Relaxed surfaces of Ti2GaN (P63/mmc)

Miller indices refer to the conventional cell with roughly a = 3.0 Å, c = 13.2 Å. A slab's termination, or an adsorbate's site, needn't be the most stable one. Unless it was free, the lattice is the bulk crystal's, which may come from another functional.

A (10-10) slab (8 Ga, 8 N and 16 Ti atoms), relaxed in r2SCAN:
32
Lattice="2.9979 0 0 0 13.253 0 0 0 25.9505" pbc="T T F"
Ga 1.499 3.313 7.55
Ti 0 1.149 8.37
Ti 0 5.478 8.37
N 1.499 6.686 9.018
N 1.499 13.194 9.018
Ga 0 3.313 10.007
Ti 0 7.736 9.954
Ti 0 12.143 9.954
Ti 1.499 1.166 10.831
Ti 1.499 5.46 10.831
Ga 1.499 9.94 10.757
N 0 6.637 11.68
N 0 13.242 11.68
Ga 1.499 3.313 12.584
Ti 1.499 7.774 12.558
Ti 1.499 12.106 12.558
Ti 0 1.147 13.393
Ti 0 5.479 13.393
Ga 0 9.94 13.367
N 1.499 0.011 14.271
N 1.499 6.616 14.271
Ti 0 7.792 15.12
Ti 0 12.087 15.12
Ga 0 3.313 15.194
Ga 1.499 9.94 15.943
Ti 1.499 1.11 15.997
Ti 1.499 5.517 15.997
N 0 0.059 16.932
N 0 6.567 16.932
Ti 1.499 7.775 17.581
Ti 1.499 12.104 17.581
Ga 0 9.94 18.4

A (20-21) slab (16 Ga, 16 N and 32 Ti atoms), relaxed in r2SCAN with the first 28 atoms held:
64
Lattice="2.9979 0 0 1.499 26.6328 0 0 0 26.7628" pbc="T T F"
Ti 1.499 18.217 11.226
Ga 1.499 2.707 11.446
N 2.998 12.684 11.553
Ga 1.499 22.66 11.661
Ti 1.499 7.15 11.881
Ti 2.998 0.471 12.096
N 2.998 19.279 12.199
Ti 1.499 11.453 12.302
Ti 2.998 4.774 12.518
Ga 1.499 15.897 12.738
N 2.998 25.873 12.845
Ga 2.998 9.217 12.953
Ti 1.499 20.34 13.173
Ti 2.998 13.661 13.388
N 1.499 5.836 13.491
Ti 1.499 24.643 13.594
Ti 2.998 17.964 13.81
Ga 2.998 2.454 14.03
N 1.499 12.431 14.137
Ga 2.998 22.407 14.245
Ti 2.998 6.897 14.465
Ti 1.499 0.218 14.68
N 1.499 19.025 14.783
Ti 2.998 11.2 14.886
Ti 1.499 4.521 15.102
Ga 2.998 15.644 15.322
N 1.499 25.62 15.429
Ga 1.499 8.964 15.537
Ti 2.998 5.279 7.611
Ga 1.499 16.395 7.762
N 1.499 6.425 8.258
Ti 2.998 14.156 8.369
Ti 2.998 18.476 8.786
Ga 2.998 2.83 8.896
N 1.499 12.892 8.896
Ti 2.998 7.377 9.295
Ti 1.499 0.673 9.639
N 1.499 19.616 9.552
Ti 2.998 11.754 9.723
Ti 1.499 5.01 9.927
Ga 2.998 16.153 10.199
N 1.499 26.049 10.185
Ga 1.499 9.486 10.318
Ti 2.998 20.564 10.592
Ti 1.499 13.929 10.823
N 2.998 6.101 10.913
Ti 2.998 24.922 11.018
Ti 2.998 20.102 15.741
Ti 1.499 13.38 15.964
N 2.998 5.541 16.116
Ti 2.998 24.376 16.167
Ti 1.499 17.746 16.388
Ga 1.499 2.183 16.554
N 2.998 12.248 16.801
Ga 1.499 22.156 16.783
Ti 1.499 6.633 16.914
Ti 1.499 26.54 17.249
Ti 1.499 10.984 17.337
N 2.998 18.699 17.423
Ga 2.998 8.729 17.946
N 2.998 25.419 18.1
Ti 1.499 19.838 18.19
Ti 1.499 24.151 18.617
Ga 2.998 21.912 19.224

A (10-11) slab (10 Ga, 10 N and 20 Ti atoms), relaxed in r2SCAN with the first 17 atoms held:
40
Lattice="2.9979 0 0 1.499 13.5049 0 0 0 28.2975" pbc="T T F"
Ti 2.998 11.21 11.587
Ga 1.499 8.922 12.021
N 2.998 5.505 12.233
Ga 1.499 2.087 12.446
Ti 1.499 13.304 12.879
Ti 1.499 6.468 13.304
N 2.998 12.008 13.507
Ti 2.998 4.042 13.711
Ti 1.499 10.711 14.135
Ga 2.998 8.423 14.569
N 1.499 5.006 14.781
Ga 2.998 1.588 14.994
Ti 2.998 12.805 15.427
Ti 2.998 5.969 15.852
N 1.499 11.508 16.055
Ti 1.499 3.543 16.258
Ti 2.998 10.212 16.683
Ga 1.499 3.008 7.508
Ti 2.998 0.739 7.926
N 2.998 12.931 8.325
Ti 2.998 4.957 8.737
Ti 1.499 11.741 9.064
Ga 2.998 9.409 9.541
N 1.499 5.987 9.622
Ga 2.998 2.556 9.949
Ti 1.499 0.289 10.343
Ti 2.998 6.916 10.682
N 1.499 12.495 10.97
Ti 1.499 4.508 11.184
Ga 1.499 7.911 17.115
N 2.998 4.498 17.322
Ga 1.499 1.076 17.577
Ti 1.499 12.269 17.97
Ti 1.499 5.487 18.412
N 2.998 11.065 18.688
Ti 2.998 3.071 18.807
Ti 1.499 9.759 19.109
Ga 2.998 7.548 19.655
N 1.499 3.912 19.933
Ti 2.998 4.985 20.695

A (10-12) slab (10 Ga, 10 N and 20 Ti atoms), relaxed in r2SCAN:
40
Lattice="2.9979 0 0 0 14.2339 0 0 0 26.821" pbc="T T F"
Ti 0 4.294 7.536
Ga 0 1.647 8.164
Ti 1.499 13.63 8.32
N 1.499 5.199 8.468
N 0 12.275 8.5
Ga 0 8.616 9.044
Ti 1.499 10.974 9.008
Ti 1.499 3.455 9.745
Ti 0 5.926 9.682
Ga 1.499 0.875 10.62
Ti 0 12.779 10.634
N 0 4.272 10.969
N 1.499 11.392 11.014
Ga 1.499 7.673 11.303
Ti 0 10.022 11.418
Ti 0 2.578 12.2
Ti 1.499 5.038 12.181
Ti 1.499 11.855 13.036
Ga 0 14.171 13.027
N 1.499 3.328 13.41
N 0 10.445 13.41
Ga 0 6.72 13.794
Ti 1.499 9.036 13.785
Ti 1.499 1.619 14.64
Ti 0 4.079 14.621
Ti 0 10.869 15.403
Ga 1.499 13.218 15.518
N 1.499 9.499 15.807
N 0 2.385 15.852
Ga 1.499 5.782 16.201
Ti 0 8.112 16.187
Ti 0 0.731 17.139
Ti 1.499 3.202 17.076
Ti 1.499 9.917 17.813
Ga 0 12.275 17.777
N 0 8.616 18.321
N 1.499 1.458 18.353
Ti 1.499 7.26 18.501
Ga 0 5.01 18.657
Ti 0 2.363 19.285
